Relaxed structures: P63/mmc Zn(0001) on Pna21 ZnSiN2(100)

15 cells of Zn(0001) on 3 of ZnSiN2(100), with [1-210] along [01-1]; the film is strained by +3.2% and +1.5% in the plane and −5.3% along its normal. The learned potential PET-MAD placed the film on the substrate, for up to three pairs of terminations. DFT then relaxed up to 6 Å on each side of the interface, with the rest of the substrate held and the rest of the film rigid, and the same atoms of each slab alone.

The interface (N84Si42Zn117), relaxed in r2SCAN+rVV10:
243
Lattice="5.0186 6.2443 0 -10.0373 6.2443 0 0 0 43.2" pbc="T T F"
N -4.53 5.348 7.595
N 0.488 5.348 7.595
N -4.53 11.592 7.595
Zn -7.686 5.465 7.83
Zn -2.667 5.465 7.83
Zn 2.351 5.465 7.83
N 0.771 2.506 7.905
N -4.248 8.75 7.905
N 0.771 8.75 7.905
Si -2.633 2.41 8.154
Si -7.652 8.655 8.154
Si -2.633 8.655 8.154
Zn -0.002 0.754 8.423
N -1.723 3.793 8.372
Si -4.982 3.984 8.447
Si 0.037 3.984 8.447
Zn -5.02 6.998 8.423
Zn -0.002 6.998 8.423
N -6.741 10.037 8.372
N -1.723 10.037 8.372
Si -4.982 10.228 8.447
N -7.021 7.189 8.714
N -2.002 7.189 8.714
N 3.017 7.189 8.714
N -4.557 4.049 10.198
N 0.461 4.049 10.198
N -4.557 10.294 10.198
Zn -2.53 3.928 10.398
Zn 2.489 3.928 10.398
Si -7.542 7.011 10.415
Si -2.523 7.011 10.415
Si 2.495 7.011 10.415
Zn -2.53 10.172 10.398
N -9.261 6.866 10.48
N -4.242 6.866 10.48
N 0.776 6.866 10.48
Si -5.003 5.458 11.126
Si 0.016 5.458 11.126
N -6.748 5.623 11.052
N -1.73 5.623 11.052
N 3.289 5.623 11.052
Si -5.003 11.703 11.126
Zn 0.011 2.342 11.177
Zn -5.007 8.586 11.177
Zn 0.011 8.586 11.177
N -2.026 2.179 11.313
N -7.044 8.423 11.313
N -2.026 8.423 11.313
N -4.543 5.296 12.807
N 0.476 5.296 12.807
N -4.543 11.54 12.807
Zn -7.528 5.467 12.935
Zn -2.509 5.467 12.935
Zn 2.51 5.467 12.935
Si -2.513 2.341 12.991
Si -7.531 8.585 12.991
Si -2.513 8.585 12.991
N 0.771 2.505 13.08
N -4.248 8.749 13.08
N 0.771 8.749 13.08
N -1.739 3.739 13.662
N -6.757 9.984 13.662
N -1.739 9.984 13.662
Zn 0 0.777 13.807
Si -5.022 3.903 13.751
Si -0.003 3.903 13.751
Zn -5.018 7.021 13.807
Zn 0 7.021 13.807
Si -5.022 10.148 13.751
N -7.052 7.193 13.934
N -2.033 7.193 13.934
N 2.985 7.193 13.934
N -4.543 4.071 15.422
N 0.476 4.071 15.422
N -4.543 10.315 15.422
Zn -2.509 3.899 15.549
Zn 2.51 3.899 15.549
Zn -2.509 10.143 15.549
Si -7.531 7.025 15.606
Si -2.513 7.025 15.606
Si 2.506 7.025 15.606
N -9.267 6.862 15.694
N -4.248 6.862 15.694
N 0.771 6.861 15.694
N -6.757 5.627 16.277
N -1.739 5.627 16.277
N 3.28 5.627 16.277
Zn 0 2.345 16.422
Si -5.022 5.463 16.365
Si -0.003 5.463 16.365
Zn -5.018 8.589 16.422
Zn 0 8.589 16.422
Si -5.022 11.707 16.365
N -2.033 2.174 16.549
N -7.052 8.418 16.549
N -2.033 8.418 16.549
N -4.543 5.296 18.036
N 0.476 5.296 18.036
N -4.543 11.54 18.036
Si -2.513 2.341 18.22
Zn -7.528 5.467 18.163
Zn -2.509 5.467 18.163
Zn 2.51 5.467 18.163
Si -7.531 8.585 18.22
Si -2.513 8.585 18.22
N 0.771 2.505 18.309
N -4.248 8.749 18.309
N 0.771 8.749 18.309
N -1.739 3.739 18.891
N -6.757 9.984 18.891
N -1.739 9.984 18.891
Zn 0 0.777 19.036
Si -5.022 3.903 18.98
Si -0.003 3.903 18.98
Zn -5.018 7.021 19.036
Zn 0 7.021 19.036
Si -5.022 10.148 18.98
N -7.052 7.193 19.163
N -2.033 7.193 19.163
N 2.985 7.193 19.163
N -4.539 4.07 20.65
N 0.482 4.073 20.655
N -4.544 10.314 20.654
Zn -2.51 3.914 20.765
Zn 2.512 3.911 20.779
Si -7.53 7.023 20.828
Si -2.503 7.034 20.844
Si 2.507 7.03 20.84
Zn -2.509 10.139 20.779
N -9.269 6.864 20.92
N -4.243 6.868 20.926
N 0.771 6.868 20.932
N -6.756 5.62 21.487
N -1.728 5.625 21.498
N 3.272 5.629 21.526
Zn -0.009 2.344 21.624
Si -5.024 5.465 21.579
Si 0.004 5.467 21.599
Zn -5.016 8.588 21.644
Zn -0.008 8.591 21.648
Si -5.035 11.712 21.578
N -7.049 8.429 21.746
N -2.036 2.204 21.751
N -2.035 8.436 21.792
N -4.538 5.301 23.256
N 0.5 5.297 23.291
N -4.539 11.548 23.254
Si -2.504 2.328 23.433
Zn -7.528 5.433 23.384
Zn -2.507 5.447 23.389
Si -7.524 8.529 23.427
N 0.772 2.468 23.52
Zn 2.525 5.451 23.495
Si -2.491 8.544 23.497
N 0.77 8.74 23.538
N -4.231 8.736 23.564
N -1.714 3.733 24.119
N -6.731 9.914 24.123
Si -5.014 3.907 24.193
Si 0.009 3.876 24.163
Zn -5.075 7.016 24.245
N -1.734 9.982 24.167
Si -5.029 10.149 24.15
Zn -0.065 0.755 24.294
Zn -0.038 7.022 24.33
N -7.072 7.122 24.299
N -2.029 7.116 24.332
N 2.97 7.192 24.336
Zn -2.662 6.597 26.141
Zn -7.878 6.919 26.127
Zn 2.098 7.519 26.13
Zn -1.8 3.864 26.215
Zn -6.534 9.22 26.236
Zn -2 10.435 26.243
Zn 0.91 3.341 26.549
Zn -4.33 4.312 26.505
Zn -4.605 11.197 26.502
Zn 0.218 5.761 26.661
Zn -3.944 8.78 26.741
Zn -0.376 1.142 26.832
Zn -5.257 6.686 26.78
Zn -0.432 8.227 26.78
Zn 2.79 5.255 26.908
Zn -3.042 3.01 28.407
Zn -7.727 8.46 28.543
Zn -1.425 5.181 28.595
Zn -6.774 5.973 28.629
Zn -2.352 7.66 28.618
Zn -0.359 2.707 28.839
Zn -4.016 5.58 28.845
Zn 2.989 6.873 28.823
Zn -0.664 9.778 28.787
Zn -3.327 10.157 28.815
Zn -5.962 10.496 28.821
Zn 1.279 4.729 28.901
Zn -9.358 6.372 28.916
Zn 0.322 7.231 28.976
Zn -5.073 8.058 28.954
Zn -0.579 1.147 31.03
Zn 1.094 3.229 31.03
Zn -1.583 3.645 31.03
Zn -4.26 4.061 31.03
Zn -6.936 4.478 31.03
Zn 2.766 5.31 31.03
Zn 0.09 5.726 31.03
Zn -2.587 6.143 31.03
Zn -5.263 6.559 31.03
Zn -7.94 6.975 31.03
Zn 1.763 7.808 31.03
Zn -0.914 8.224 31.03
Zn -3.59 8.64 31.03
Zn -6.267 9.057 31.03
Zn -4.594 11.138 31.03
Zn -0.348 2.669 33.245
Zn -3.025 3.085 33.245
Zn 1.325 4.75 33.245
Zn -1.352 5.167 33.245
Zn -4.028 5.583 33.245
Zn -6.705 5.999 33.245
Zn -9.382 6.415 33.245
Zn 2.998 6.832 33.245
Zn 0.321 7.248 33.245
Zn -2.356 7.664 33.245
Zn -5.032 8.08 33.245
Zn -7.709 8.497 33.245
Zn -0.683 9.746 33.245
Zn -3.359 10.162 33.245
Zn -6.036 10.578 33.245
Zn -0.573 1.14 35.547
Zn 1.1 3.222 35.547
Zn -1.577 3.638 35.547
Zn -4.254 4.054 35.547
Zn -6.93 4.471 35.547
Zn 2.772 5.303 35.547
Zn 0.096 5.72 35.547
Zn -2.581 6.136 35.547
Zn -5.257 6.552 35.547
Zn -7.934 6.968 35.547
Zn 1.769 7.801 35.547
Zn -0.908 8.217 35.547
Zn -3.584 8.634 35.547
Zn -6.261 9.05 35.547
Zn -4.588 11.131 35.547

The strained slab of P63/mmc Zn(0001) alone (Zn75), relaxed in r2SCAN+rVV10:
75
Lattice="5.0186 6.2443 0 -10.0373 6.2443 0 0 0 22.4" pbc="T T F"
Zn -0.552 1.126 6.667
Zn 1.12 3.207 6.667
Zn -1.556 3.623 6.667
Zn -4.233 4.04 6.667
Zn -6.909 4.456 6.667
Zn 2.793 5.289 6.667
Zn 0.117 5.705 6.667
Zn -2.56 6.121 6.667
Zn -5.237 6.537 6.667
Zn -7.913 6.954 6.667
Zn 1.789 7.786 6.667
Zn -0.887 8.203 6.667
Zn -3.564 8.619 6.667
Zn -6.24 9.035 6.667
Zn -4.567 11.117 6.667
Zn -0.322 2.646 8.955
Zn -2.999 3.062 8.955
Zn 1.35 4.728 8.955
Zn -1.326 5.144 8.955
Zn -4.003 5.56 8.955
Zn -6.679 5.976 8.955
Zn -9.356 6.393 8.955
Zn 3.023 6.809 8.955
Zn 0.347 7.225 8.955
Zn -2.33 7.642 8.955
Zn -5.006 8.058 8.955
Zn -7.683 8.474 8.955
Zn -0.657 9.723 8.955
Zn -3.334 10.139 8.955
Zn -6.01 10.556 8.955
Zn -0.548 1.123 11.199
Zn 1.125 3.204 11.199
Zn -1.552 3.621 11.199
Zn -4.229 4.037 11.199
Zn -6.905 4.453 11.199
Zn 2.797 5.286 11.199
Zn 0.121 5.702 11.199
Zn -2.556 6.118 11.199
Zn -5.232 6.535 11.199
Zn -7.909 6.951 11.199
Zn 1.794 7.783 11.199
Zn -0.883 8.2 11.199
Zn -3.559 8.616 11.199
Zn -6.236 9.032 11.199
Zn -4.563 11.114 11.199
Zn -0.317 2.644 13.413
Zn -2.994 3.061 13.413
Zn 1.356 4.726 13.413
Zn -1.321 5.142 13.413
Zn -3.998 5.558 13.413
Zn -6.674 5.975 13.413
Zn -9.351 6.391 13.413
Zn 3.029 6.807 13.413
Zn 0.352 7.223 13.413
Zn -2.325 7.64 13.413
Zn -5.001 8.056 13.413
Zn -7.678 8.472 13.413
Zn -0.652 9.721 13.413
Zn -3.328 10.137 13.413
Zn -6.005 10.554 13.413
Zn -0.542 1.116 15.716
Zn 1.131 3.197 15.716
Zn -1.546 3.614 15.716
Zn -4.223 4.03 15.716
Zn -6.899 4.446 15.716
Zn 2.803 5.279 15.716
Zn 0.127 5.695 15.716
Zn -2.55 6.112 15.716
Zn -5.226 6.528 15.716
Zn -7.903 6.944 15.716
Zn 1.8 7.777 15.716
Zn -0.877 8.193 15.716
Zn -3.554 8.609 15.716
Zn -6.23 9.025 15.716
Zn -4.557 11.107 15.716
